Relaxed structures: F-43m AlP(110) on P-3m1 Ho2O2Se(01-11)

4 cells of AlP(110) on 3 of Ho2O2Se(01-11), with [1-11] along [10-1-1]; the film is strained by +4.0% and −2.9% in the plane and −0.9% along its normal. The learned potential PET-MAD placed the film on the substrate, for up to three pairs of terminations. DFT then relaxed up to 6 Å on each side of the interface, with the rest of the substrate held and the rest of the film rigid, and the same atoms of each slab alone.

The interface (40 Al, 42 Ho, 42 O, 40 P and 21 Se atoms), relaxed in r2SCAN+rVV10:
185
Lattice="5.6845 7.5002 0 -5.6845 7.5002 0 0 0 51.84" pbc="T T F"
O -1.896 4.441 6.628
O 1.893 4.441 6.628
O -0.001 11.941 6.628
Se -3.789 8.598 7.102
Se 0.001 8.598 7.102
Se 3.79 8.598 7.102
Ho -0.002 3.452 7.226
Ho -1.897 10.952 7.226
Ho 1.893 10.952 7.226
Ho -1.896 6.398 7.593
Ho 1.894 6.398 7.593
Ho -0.001 13.899 7.593
O -3.789 5.446 8.333
O 0 5.446 8.333
O 3.79 5.446 8.333
O 0.002 2.909 9.423
O -1.893 10.41 9.423
O 1.896 10.41 9.423
Ho -3.79 9.416 10.159
Ho 0 9.416 10.159
Ho 3.79 9.416 10.159
Se -1.895 7.193 10.357
Se 1.895 7.193 10.357
Se 0 14.693 10.357
Ho 0.002 4.932 10.493
Ho -1.893 12.432 10.493
Ho 1.897 12.432 10.493
O -1.893 3.935 11.198
O 1.897 3.935 11.198
O 0.002 11.435 11.198
O -3.79 8.973 12.449
O 0 8.973 12.449
O 3.79 8.973 12.449
Ho 0 0.49 13.187
Ho -1.895 7.99 13.187
Ho 1.895 7.99 13.187
Se -3.79 5.745 13.311
Se 0 5.745 13.311
Se 3.79 5.745 13.311
Ho -1.895 3.499 13.435
Ho 1.895 3.499 13.435
Ho 0 10.999 13.435
O 0 2.515 14.173
O -1.895 10.016 14.173
O 1.895 10.016 14.173
O 0 0.037 15.4
O -1.895 7.537 15.4
O 1.895 7.537 15.4
Ho -3.79 6.554 16.138
Ho 0 6.554 16.138
Ho 3.79 6.554 16.138
Se -1.895 4.308 16.262
Se 1.895 4.308 16.262
Se 0 11.809 16.262
Ho 0 2.063 16.386
Ho -1.895 9.563 16.386
Ho 1.895 9.563 16.386
O -3.79 8.58 17.124
O 0 8.58 17.124
O 3.79 8.58 17.124
O -3.79 6.101 18.351
O 0 6.101 18.351
O 3.79 6.101 18.351
Ho -1.895 5.118 19.089
Ho 1.895 5.118 19.089
Ho 0 12.618 19.089
Se 0 2.872 19.213
Se -1.895 10.373 19.213
Se 1.895 10.373 19.213
Ho -3.79 8.127 19.337
Ho 0 8.127 19.337
Ho 3.79 8.127 19.337
O -1.895 7.144 20.075
O 1.895 7.144 20.075
O 0 14.644 20.075
O -1.858 4.689 21.303
O 1.828 4.673 21.308
O 0.021 12.145 21.296
Ho -1.912 11.156 21.992
Ho 1.923 11.192 22.03
Ho -0.017 3.71 22.093
Se -3.8 8.929 22.175
Se 0.006 8.918 22.204
Se 3.79 8.947 22.174
Ho -1.885 6.7 22.287
Ho 1.869 6.689 22.296
Ho 0.007 14.19 22.276
O 3.761 5.698 22.905
O -3.742 5.742 22.991
O -0.038 5.744 23.159
O -1.982 10.654 24.131
O 2.026 10.712 24.197
O -0.03 3.281 24.333
Ho 3.836 5.235 25.041
Se 5.63 7.505 25.028
Ho -3.832 9.721 24.981
Ho 3.808 9.736 25.016
Ho 0.047 9.794 24.964
Ho -3.872 5.275 25.198
Se 1.986 7.469 25.227
Ho -0.02 5.216 25.443
O -0.031 11.819 25.457
Se -1.903 7.587 25.657
O 2.117 4.238 26.005
O -2.013 4.173 26.253
P 0.965 2.017 27.719
P 1.157 9.771 27.67
Al 2.076 4.043 27.837
Al -2.909 4.04 27.874
Al -3.183 7.731 27.938
Al 2.144 7.711 27.924
P 1.276 13.313 27.899
P 0.746 5.907 28.03
P -1.814 11.517 29.501
P 3.898 7.701 29.575
Al -0.266 9.721 29.601
Al -0.306 13.339 29.621
Al -0.304 2.043 29.696
P -1.685 3.931 29.838
P -1.721 7.857 29.764
Al -0.435 5.902 29.959
Al 2.549 3.989 31.545
P 1.078 2.127 31.617
Al -3.189 7.769 31.625
Al 2.532 7.763 31.575
P 1.056 9.624 31.588
Al 2.473 11.49 31.639
P 1.049 13.382 31.598
P 1.131 5.877 31.698
Al -0.332 2.127 33.525
P -1.768 4.003 33.525
Al -0.332 5.878 33.525
P -1.768 7.753 33.525
P 3.917 7.753 33.525
Al -0.332 9.628 33.525
P -1.768 11.503 33.525
Al -0.332 13.378 33.525
P 1.075 2.128 35.44
Al 2.51 4.003 35.44
P 1.075 5.878 35.44
Al -3.174 7.753 35.44
Al 2.51 7.753 35.44
P 1.075 9.628 35.44
Al 2.51 11.503 35.44
P 1.075 13.378 35.44
Al -0.332 2.127 37.355
P -1.768 4.003 37.355
Al -0.332 5.878 37.355
P -1.768 7.753 37.355
P 3.917 7.753 37.355
Al -0.332 9.628 37.355
P -1.768 11.503 37.355
Al -0.332 13.378 37.355
P 1.075 2.128 39.27
Al 2.51 4.003 39.27
P 1.075 5.878 39.27
Al -3.174 7.753 39.27
Al 2.51 7.753 39.27
P 1.075 9.628 39.27
Al 2.51 11.503 39.27
P 1.075 13.378 39.27
Al -0.344 2.13 41.161
P -1.792 4.005 41.198
Al -0.344 5.88 41.161
P -1.792 7.755 41.198
P 3.893 7.755 41.198
Al -0.345 9.63 41.161
P -1.792 11.505 41.198
Al -0.345 13.38 41.161
P 1.075 2.127 43.085
P 1.075 5.877 43.085
P 1.075 9.627 43.085
P 1.075 13.377 43.085
Al 2.512 4.001 43.173
Al -3.173 7.751 43.173
Al 2.512 7.751 43.173
Al 2.512 11.501 43.173
Al -0.747 2.126 44.542
Al -0.746 5.876 44.542
Al -0.747 9.626 44.542
Al -0.747 13.377 44.542
P -1.9 4 45.164
P -1.9 7.75 45.164
P 3.785 7.75 45.164
P -1.9 11.5 45.164

The strained slab of F-43m AlP(110) alone (40 Al and 40 P atoms), relaxed in r2SCAN+rVV10:
80
Lattice="5.6845 7.5002 0 -5.6845 7.5002 0 0 0 30.72" pbc="T T F"
P 0.943 2.131 6.581
P 0.943 5.881 6.581
P 0.943 9.632 6.581
P 0.943 13.382 6.582
Al 2.106 4.006 7.205
Al -3.578 7.757 7.205
Al 2.105 7.756 7.205
Al 2.106 11.507 7.204
Al -0.324 2.132 8.573
Al -0.324 5.882 8.573
Al -0.324 9.632 8.573
Al -0.324 13.382 8.574
P -1.763 4.007 8.667
P -1.763 7.757 8.668
P 3.921 7.757 8.667
P -1.763 11.507 8.667
P 1.047 2.133 10.555
Al 2.496 4.008 10.593
P 1.047 5.883 10.555
Al -3.188 7.759 10.593
Al 2.496 7.758 10.593
P 1.047 9.633 10.555
Al 2.496 11.508 10.593
P 1.047 13.383 10.555
Al -0.335 2.132 12.489
P -1.771 4.007 12.489
Al -0.335 5.882 12.489
P -1.771 7.758 12.489
P 3.913 7.758 12.489
Al -0.335 9.632 12.489
P -1.771 11.508 12.489
Al -0.335 13.382 12.489
P 1.071 2.132 14.404
Al 2.507 4.007 14.404
P 1.071 5.882 14.404
Al -3.177 7.757 14.404
Al 2.507 7.757 14.404
P 1.071 9.633 14.404
Al 2.507 11.507 14.404
P 1.071 13.383 14.404
Al -0.335 2.132 16.32
P -1.771 4.007 16.32
Al -0.335 5.882 16.32
P -1.771 7.758 16.32
P 3.913 7.758 16.32
Al -0.335 9.632 16.32
P -1.771 11.508 16.32
Al -0.335 13.382 16.32
P 1.071 2.132 18.235
Al 2.507 4.007 18.235
P 1.071 5.882 18.235
Al -3.177 7.757 18.235
Al 2.507 7.757 18.235
P 1.071 9.633 18.235
Al 2.507 11.507 18.235
P 1.071 13.383 18.235
Al -0.348 2.134 20.126
Al -0.348 5.884 20.126
Al -0.348 9.634 20.126
Al -0.348 13.384 20.126
P -1.795 4.009 20.162
P -1.795 7.759 20.162
P 3.889 7.759 20.162
P -1.795 11.509 20.162
P 1.072 2.131 22.049
P 1.072 5.881 22.049
P 1.072 9.631 22.049
P 1.072 13.381 22.049
Al 2.508 4.005 22.138
Al -3.176 7.755 22.138
Al 2.508 7.755 22.138
Al 2.508 11.505 22.138
Al -0.75 2.13 23.506
Al -0.75 5.88 23.506
Al -0.75 9.631 23.506
Al -0.75 13.381 23.506
P -1.903 4.004 24.129
P -1.903 7.754 24.129
P 3.781 7.754 24.129
P -1.903 11.504 24.129
